Relaxed structures: Fm-3m KBr(100) on I41/a BaAu2O4(112)

6 cells of KBr(100) on 2 of BaAu2O4(112), with [011] along [1-10]; the film is strained by −1.2% and −1.8% in the plane and +0.5% along its normal. The learned potential PET-MAD placed the film on the substrate, for up to three pairs of terminations. DFT then relaxed up to 6 Å on each side of the interface, with the rest of the substrate held and the rest of the film rigid, and the same atoms of each slab alone.

The interface (48 Au, 24 Ba, 36 Br, 36 K and 96 O atoms), relaxed in r2SCAN+rVV10:
240
Lattice="0 9.0873 0 -13.7235 0 0 0 0 53.76" pbc="T T F"
O -13.669 6.757 7.376
O -6.807 6.757 7.376
Au -12.075 5.747 7.953
Au -5.214 5.747 7.953
O -11.758 8.831 8.118
O -4.896 8.831 8.118
O -7.552 2.382 8.174
O -0.69 2.382 8.174
Au -13.545 8.186 8.78
Au -6.683 8.186 8.78
O -8.7 2.078 8.896
O -1.838 2.078 8.896
Ba -11.78 2.261 8.897
Ba -4.918 2.261 8.897
Ba -8.217 4.827 8.93
Ba -1.356 4.827 8.93
Au -10.137 8.091 9.001
Au -3.276 8.091 9.001
O -10.776 4.792 9.168
O -3.915 4.792 9.168
O -8.322 7.433 9.637
O -1.46 7.433 9.637
O -13.398 0.555 10.172
O -6.537 0.555 10.172
Au -8.346 1.225 10.705
Au -1.485 1.225 10.705
O -12.964 3.973 10.673
O -6.102 3.973 10.673
Au -11.763 5.579 10.784
Au -4.901 5.579 10.784
O -10.693 7.257 10.844
O -3.831 7.257 10.844
O -10.227 1.804 11.19
O -3.365 1.804 11.19
O -8.605 4.174 11.673
O -1.743 4.174 11.673
O -12.756 6.395 12.32
O -5.894 6.395 12.32
Ba -12.012 0.013 12.396
Ba -5.151 0.013 12.396
Au -10.323 3.416 12.386
Au -6.902 3.396 12.407
Au -3.461 3.416 12.386
Au -0.04 3.396 12.407
Ba -8.566 6.835 12.404
Ba -1.704 6.835 12.404
O -7.913 0.387 12.503
O -1.051 0.387 12.503
O -12.033 2.657 13.145
O -5.171 2.657 13.145
O -10.426 5.09 13.513
O -3.564 5.09 13.513
Au -8.815 1.136 14.12
Au -1.953 1.136 14.12
O -7.715 2.818 14.149
O -0.853 2.818 14.149
Au -12.246 5.68 14.12
Au -5.384 5.68 14.12
O -9.915 8.541 14.091
O -3.054 8.541 14.091
O -7.204 6.269 14.726
O -0.342 6.269 14.726
O -12.459 8.702 15.095
O -5.597 8.702 15.095
O -9.748 1.886 15.731
O -2.886 1.886 15.731
Ba -12.457 2.272 15.822
Ba -5.595 2.272 15.822
Ba -9.026 4.544 15.822
Ba -2.164 4.544 15.822
Au -10.741 7.951 15.822
Au -7.311 7.951 15.822
Au -3.88 7.951 15.822
Au -0.449 7.951 15.822
O -11.735 4.929 15.913
O -4.874 4.929 15.913
O -9.024 7.201 16.549
O -2.162 7.201 16.549
O -7.417 0.546 16.918
O -0.555 0.546 16.918
Au -9.237 1.136 17.524
Au -2.375 1.136 17.524
O -6.907 3.997 17.495
O -0.045 3.997 17.495
Au -12.668 5.68 17.524
Au -5.806 5.68 17.524
O -11.568 7.362 17.553
O -4.706 7.362 17.553
O -11.057 1.726 18.131
O -4.195 1.726 18.131
O -9.45 4.158 18.499
O -2.588 4.158 18.499
O -13.601 6.43 19.135
O -6.739 6.43 19.135
Ba -12.879 0 19.227
Ba -6.017 0 19.227
Au -11.164 3.408 19.227
Au -7.733 3.408 19.227
Au -4.302 3.408 19.227
Au -0.871 3.408 19.227
Ba -9.448 6.816 19.227
Ba -2.586 6.816 19.227
O -8.727 0.386 19.318
O -1.865 0.386 19.318
O -12.877 2.657 19.954
O -6.015 2.657 19.954
O -11.27 5.09 20.322
O -4.408 5.09 20.322
Au -9.659 1.136 20.929
Au -2.798 1.136 20.929
Au -13.09 5.68 20.929
Au -6.228 5.68 20.929
O -10.76 8.541 20.9
O -3.898 8.541 20.9
O -8.559 2.818 20.958
O -1.697 2.818 20.958
O -8.048 6.269 21.536
O -1.187 6.269 21.536
O -13.303 8.702 21.904
O -6.441 8.702 21.904
O -10.594 1.898 22.511
O -3.762 1.939 22.48
Ba -13.303 2.316 22.627
Ba -9.884 4.58 22.625
Au -11.583 7.946 22.63
Au -8.145 7.949 22.625
Au -4.724 7.953 22.647
Au -1.297 7.957 22.613
Ba -6.454 2.313 22.652
Ba -3.032 4.581 22.672
O -12.588 4.97 22.741
O -5.72 5.001 22.756
O -9.865 7.219 23.369
O -3.006 7.223 23.373
O -1.42 0.6 23.605
O -8.225 0.554 23.667
Au -10.057 1.062 24.238
Au -3.258 1.104 24.211
O -7.764 4.072 24.265
O -0.923 4.057 24.299
Au -13.596 5.729 24.334
Au -6.719 5.738 24.375
O -12.382 7.341 24.364
O -5.508 7.354 24.409
O -11.886 1.587 24.886
O -5.064 1.642 24.906
O -10.335 4.015 25.218
O -3.454 3.974 25.382
O -2.704 0.177 25.844
O -0.849 6.478 25.843
O -9.473 0.238 25.947
Au -8.662 3.178 25.938
Au -12.041 3.309 25.942
O -7.683 6.426 25.935
Au -1.726 3.198 26.045
Ba -13.653 8.983 25.992
Au -5.17 3.277 26.11
Ba -10.356 6.733 26.184
Ba -6.671 8.962 26.232
Ba -3.442 6.648 26.268
O -13.716 2.544 26.741
O -6.948 2.519 26.696
O -12.216 4.976 26.863
O -5.212 4.791 27.303
Au -10.147 1.379 27.409
Au -2.947 1.271 27.469
O -4.374 8.927 27.689
O -11.491 8.961 27.659
K -7.701 4.646 28.442
K -13.474 4.543 28.993
Br -10.753 2.627 29.447
Br -2.284 2.346 29.611
Br -1.906 6.892 29.571
K -4.468 4.656 29.839
Br -10.828 6.492 29.787
K -12.982 8.952 29.807
Br -6.596 7.04 29.971
Br -6.562 2.157 30.082
K -8.928 9.062 30.148
K -4.305 9.023 30.217
Br -13.415 4.439 33.017
Br -13.321 9.076 33.045
Br -4.195 4.52 33.138
K -11.072 6.657 33.094
K -1.885 6.759 33.069
K -6.532 2.241 33.235
K -1.954 2.222 33.221
K -11.048 2.312 33.194
K -6.565 6.756 33.209
Br -8.778 4.486 33.278
Br -8.879 9.044 33.286
Br -4.19 9.016 33.339
Br -11.084 2.221 36.473
Br -6.509 2.221 36.473
Br -1.935 2.221 36.473
K -13.371 4.493 36.473
K -8.797 4.493 36.473
K -4.222 4.493 36.473
Br -11.084 6.765 36.473
Br -6.509 6.765 36.473
Br -1.935 6.765 36.473
K -13.371 9.037 36.473
K -8.797 9.037 36.473
K -4.222 9.037 36.473
K -11.084 2.221 39.761
K -6.509 2.221 39.761
K -1.935 2.221 39.761
Br -13.371 4.493 39.761
Br -8.797 4.493 39.761
Br -4.222 4.493 39.761
K -11.084 6.765 39.761
K -6.509 6.765 39.761
K -1.935 6.765 39.761
Br -13.371 9.037 39.761
Br -8.797 9.037 39.761
Br -4.222 9.037 39.761
Br -11.078 2.227 43.038
Br -6.503 2.227 43.038
Br -1.929 2.227 43.038
K -13.363 4.498 43.049
K -8.789 4.498 43.049
K -4.214 4.498 43.049
Br -11.078 6.77 43.038
Br -6.503 6.77 43.038
Br -1.929 6.77 43.038
K -13.363 9.042 43.049
K -8.789 9.042 43.049
K -4.214 9.042 43.049
K -11.083 2.223 46.31
K -6.509 2.223 46.31
K -1.934 2.223 46.31
Br -13.372 4.496 46.335
Br -8.797 4.496 46.335
Br -4.223 4.496 46.335
K -11.083 6.767 46.31
K -6.509 6.767 46.31
K -1.934 6.767 46.31
Br -13.372 9.04 46.335
Br -8.797 9.04 46.335
Br -4.223 9.04 46.335

The strained slab of Fm-3m KBr(100) alone (36 Br and 36 K atoms), relaxed in r2SCAN+rVV10:
72
Lattice="0 9.0873 0 -13.7235 0 0 0 0 30.24" pbc="T T F"
Br -11.104 2.225 6.907
Br -6.532 2.229 6.899
Br -1.956 2.22 6.9
K -13.389 4.495 6.926
K -8.81 4.492 6.946
K -4.237 4.494 6.926
Br -11.103 6.768 6.909
Br -6.527 6.767 6.915
Br -1.952 6.77 6.905
K -13.386 9.039 6.926
K -8.812 9.037 6.925
K -4.242 9.041 6.937
K -11.098 2.222 10.193
K -6.523 2.224 10.188
K -1.948 2.22 10.188
Br -13.388 4.493 10.202
Br -8.817 4.492 10.206
Br -4.236 4.496 10.201
K -11.1 6.764 10.192
K -6.526 6.766 10.195
K -1.946 6.767 10.187
Br -13.385 9.04 10.202
Br -8.812 9.039 10.201
Br -4.241 9.037 10.205
Br -11.1 2.219 13.479
Br -6.525 2.219 13.479
Br -1.951 2.219 13.479
K -13.387 4.491 13.479
K -8.813 4.491 13.479
K -4.238 4.491 13.479
Br -11.1 6.763 13.479
Br -6.525 6.763 13.479
Br -1.951 6.763 13.479
K -13.387 9.035 13.479
K -8.813 9.035 13.479
K -4.238 9.035 13.479
K -11.1 2.219 16.767
K -6.525 2.219 16.767
K -1.951 2.219 16.767
Br -13.387 4.491 16.767
Br -8.813 4.491 16.767
Br -4.238 4.491 16.767
K -11.1 6.763 16.767
K -6.525 6.763 16.767
K -1.951 6.763 16.767
Br -13.387 9.035 16.767
Br -8.813 9.035 16.767
Br -4.238 9.035 16.767
Br -11.094 2.225 20.043
Br -6.519 2.225 20.043
Br -1.945 2.225 20.043
Br -11.094 6.768 20.043
Br -6.519 6.768 20.043
Br -1.945 6.768 20.043
K -13.379 4.496 20.055
K -8.805 4.496 20.055
K -4.23 4.496 20.055
K -13.379 9.04 20.055
K -8.805 9.04 20.055
K -4.23 9.04 20.055
K -11.099 2.221 23.315
K -6.525 2.221 23.315
K -1.95 2.221 23.315
Br -13.388 4.494 23.341
Br -8.813 4.494 23.341
Br -4.239 4.494 23.341
K -11.099 6.764 23.315
K -6.525 6.764 23.315
K -1.95 6.764 23.315
Br -13.388 9.038 23.341
Br -8.813 9.038 23.341
Br -4.239 9.038 23.341
